Relaxed structures: HfNi2ZnAl4

One point defect at a time was put into HfNi2ZnAl4: Ni-on-Zn antisite; Hf-on-Zn antisite; Hf vacancy. The perfect cell has 32 atoms. Its lattice was held, and the atoms relaxed.

HfNi2ZnAl4 (I4/mmm), relaxed in r2SCAN+rVV10:
{"group": "I4/mmm", "cell": {"a": 3.961, "c": 14.368}, "sites": [["Al", "8g", 0, 0.5, 0.1459], ["Hf", "2a", 0, 0, 0], ["Ni", "4e", 0, 0, 0.2387], ["Zn", "2b", 0, 0, 0.5]]}

A neutral Ni-on-Zn antisite in HfNi2ZnAl4 (I4/mmm), 32-atom cell, relaxed in r2SCAN:
{"group": "C2/m", "cell": {"a": 11.233, "b": 11.233, "c": 7.727, "beta": 111.31}, "sites": [["Al", "8j", 0.0509, 0.3773, 0.7129], ["Al", "8j", 0.0529, 0.1262, 0.7074], ["Al", "8j", 0.1944, 0.3773, 0.2872], ["Al", "8j", 0.1991, 0.1263, 0.2925], ["Hf", "4g", 0, 0.2498, 0], ["Hf", "4i", 0.2497, 0, 0], ["Ni", "2b", 0, 0.5, 0], ["Ni", "4i", 0.1307, 0.5, 0.525], ["Ni", "4i", 0.1318, 0, 0.5246], ["Ni", "8j", 0.1189, 0.2507, 0.4758], ["Zn", "2a", 0, 0, 0], ["Zn", "4e", 0.25, 0.25, 0]]}

A neutral Ni-on-Zn antisite in HfNi2ZnAl4 (I4/mmm), 32-atom cell, relaxed in PBEsol:
{"group": "C2/m", "cell": {"a": 11.207, "b": 11.207, "c": 7.712, "beta": 111.3}, "sites": [["Al", "8j", 0.0512, 0.3774, 0.7141], ["Al", "8j", 0.053, 0.1261, 0.7083], ["Al", "8j", 0.1941, 0.3773, 0.2859], ["Al", "8j", 0.1988, 0.1262, 0.2916], ["Hf", "4g", 0, 0.2497, 0], ["Hf", "4i", 0.2495, 0, 0], ["Ni", "2b", 0, 0.5, 0], ["Ni", "4i", 0.1305, 0.5, 0.5246], ["Ni", "4i", 0.1319, 0, 0.5245], ["Ni", "8j", 0.119, 0.2508, 0.4762], ["Zn", "2a", 0, 0, 0], ["Zn", "4e", 0.25, 0.25, 0]]}

A neutral Ni-on-Zn antisite in HfNi2ZnAl4 (I4/mmm), 32-atom cell, relaxed in r2SCAN+rVV10:
{"group": "C2/m", "cell": {"a": 11.204, "b": 11.204, "c": 7.711, "beta": 111.3}, "sites": [["Al", "8j", 0.051, 0.3773, 0.7132], ["Al", "8j", 0.0529, 0.1262, 0.7078], ["Al", "8j", 0.1944, 0.3772, 0.2869], ["Al", "8j", 0.199, 0.1262, 0.2921], ["Hf", "4g", 0, 0.2497, 0], ["Hf", "4i", 0.2496, 0, 0], ["Ni", "2b", 0, 0.5, 0], ["Ni", "4i", 0.1306, 0.5, 0.5246], ["Ni", "4i", 0.1317, 0, 0.5243], ["Ni", "8j", 0.119, 0.2507, 0.4762], ["Zn", "2a", 0, 0, 0], ["Zn", "4e", 0.25, 0.25, 0]]}

A neutral Hf-on-Zn antisite in HfNi2ZnAl4 (I4/mmm), 32-atom cell, relaxed in r2SCAN:
{"group": "C2/m", "cell": {"a": 11.233, "b": 11.233, "c": 7.727, "beta": 111.31}, "sites": [["Al", "8j", 0.0504, 0.1246, 0.705], ["Al", "8j", 0.0545, 0.3742, 0.7059], ["Al", "8j", 0.1999, 0.3724, 0.2907], ["Al", "8j", 0.2, 0.1235, 0.2991], ["Hf", "2b", 0, 0.5, 0], ["Hf", "4g", 0, 0.2418, 0], ["Hf", "4i", 0.2417, 0, 0.9993], ["Ni", "4i", 0.1273, 0.5, 0.5041], ["Ni", "4i", 0.1301, 0, 0.5239], ["Ni", "8j", 0.1198, 0.2493, 0.4801], ["Zn", "2a", 0, 0, 0], ["Zn", "4e", 0.25, 0.25, 0]]}

A neutral Hf-on-Zn antisite in HfNi2ZnAl4 (I4/mmm), 32-atom cell, relaxed in PBEsol:
{"group": "C2/m", "cell": {"a": 11.207, "b": 11.207, "c": 7.712, "beta": 111.3}, "sites": [["Al", "8j", 0.0507, 0.1246, 0.7063], ["Al", "8j", 0.0547, 0.3743, 0.7068], ["Al", "8j", 0.1996, 0.3724, 0.2899], ["Al", "8j", 0.1997, 0.1235, 0.2978], ["Hf", "2b", 0, 0.5, 0], ["Hf", "4g", 0, 0.2423, 0], ["Hf", "4i", 0.2422, 0, 0.9993], ["Ni", "4i", 0.1273, 0.5, 0.504], ["Ni", "4i", 0.1299, 0, 0.5233], ["Ni", "8j", 0.1199, 0.2493, 0.4804], ["Zn", "2a", 0, 0, 0], ["Zn", "4e", 0.25, 0.25, 0]]}

A neutral Hf-on-Zn antisite in HfNi2ZnAl4 (I4/mmm), 32-atom cell, relaxed in r2SCAN+rVV10:
{"group": "C2/m", "cell": {"a": 11.204, "b": 11.204, "c": 7.711, "beta": 111.3}, "sites": [["Al", "8j", 0.0504, 0.1246, 0.7054], ["Al", "8j", 0.0547, 0.3742, 0.7062], ["Al", "8j", 0.1999, 0.3723, 0.2905], ["Al", "8j", 0.1999, 0.1234, 0.2988], ["Hf", "2b", 0, 0.5, 0], ["Hf", "4g", 0, 0.2419, 0], ["Hf", "4i", 0.2417, 0, 0.9993], ["Ni", "4i", 0.1272, 0.5, 0.5038], ["Ni", "4i", 0.13, 0, 0.5236], ["Ni", "8j", 0.1199, 0.2493, 0.4803], ["Zn", "2a", 0, 0, 0], ["Zn", "4e", 0.25, 0.25, 0]]}

A neutral Hf vacancy in HfNi2ZnAl4 (I4/mmm), 32-atom cell, relaxed in r2SCAN:
{"group": "C2/m", "cell": {"a": 11.233, "b": 11.233, "c": 7.727, "beta": 111.31}, "sites": [["Al", "8j", 0.0526, 0.1245, 0.7119], ["Al", "8j", 0.0536, 0.3742, 0.7069], ["Al", "8j", 0.1983, 0.3737, 0.2903], ["Al", "8j", 0.1985, 0.1244, 0.2921], ["Hf", "2b", 0, 0.5, 0], ["Hf", "4e", 0.25, 0.25, 0], ["Ni", "4i", 0.1185, 0, 0.4782], ["Ni", "4i", 0.1189, 0.5, 0.473], ["Ni", "8j", 0.1294, 0.2483, 0.5179], ["Zn", "4g", 0, 0.2399, 0], ["Zn", "4i", 0.2397, 0, 0.002]]}

A neutral Hf vacancy in HfNi2ZnAl4 (I4/mmm), 32-atom cell, relaxed in PBEsol:
{"group": "C2/m", "cell": {"a": 11.207, "b": 11.207, "c": 7.712, "beta": 111.3}, "sites": [["Al", "8j", 0.0529, 0.1244, 0.7134], ["Al", "8j", 0.0537, 0.3742, 0.7078], ["Al", "8j", 0.198, 0.3736, 0.2893], ["Al", "8j", 0.1981, 0.1243, 0.2908], ["Hf", "2b", 0, 0.5, 0], ["Hf", "4e", 0.25, 0.25, 0], ["Ni", "4i", 0.1186, 0, 0.4792], ["Ni", "4i", 0.1191, 0.5, 0.4735], ["Ni", "8j", 0.1293, 0.2482, 0.5177], ["Zn", "4g", 0, 0.2405, 0], ["Zn", "4i", 0.2404, 0, 0.002]]}

A neutral Hf vacancy in HfNi2ZnAl4 (I4/mmm), 32-atom cell, relaxed in r2SCAN+rVV10:
{"group": "C2/m", "cell": {"a": 11.204, "b": 11.204, "c": 7.711, "beta": 111.3}, "sites": [["Al", "8j", 0.0527, 0.1244, 0.7125], ["Al", "8j", 0.0537, 0.3742, 0.7073], ["Al", "8j", 0.1982, 0.1243, 0.2915], ["Al", "8j", 0.1983, 0.3737, 0.29], ["Hf", "2b", 0, 0.5, 0], ["Hf", "4e", 0.25, 0.25, 0], ["Ni", "4i", 0.1187, 0, 0.4787], ["Ni", "4i", 0.119, 0.5, 0.4733], ["Ni", "8j", 0.1294, 0.2483, 0.5179], ["Zn", "4g", 0, 0.2399, 0], ["Zn", "4i", 0.2398, 0, 0.0019]]}
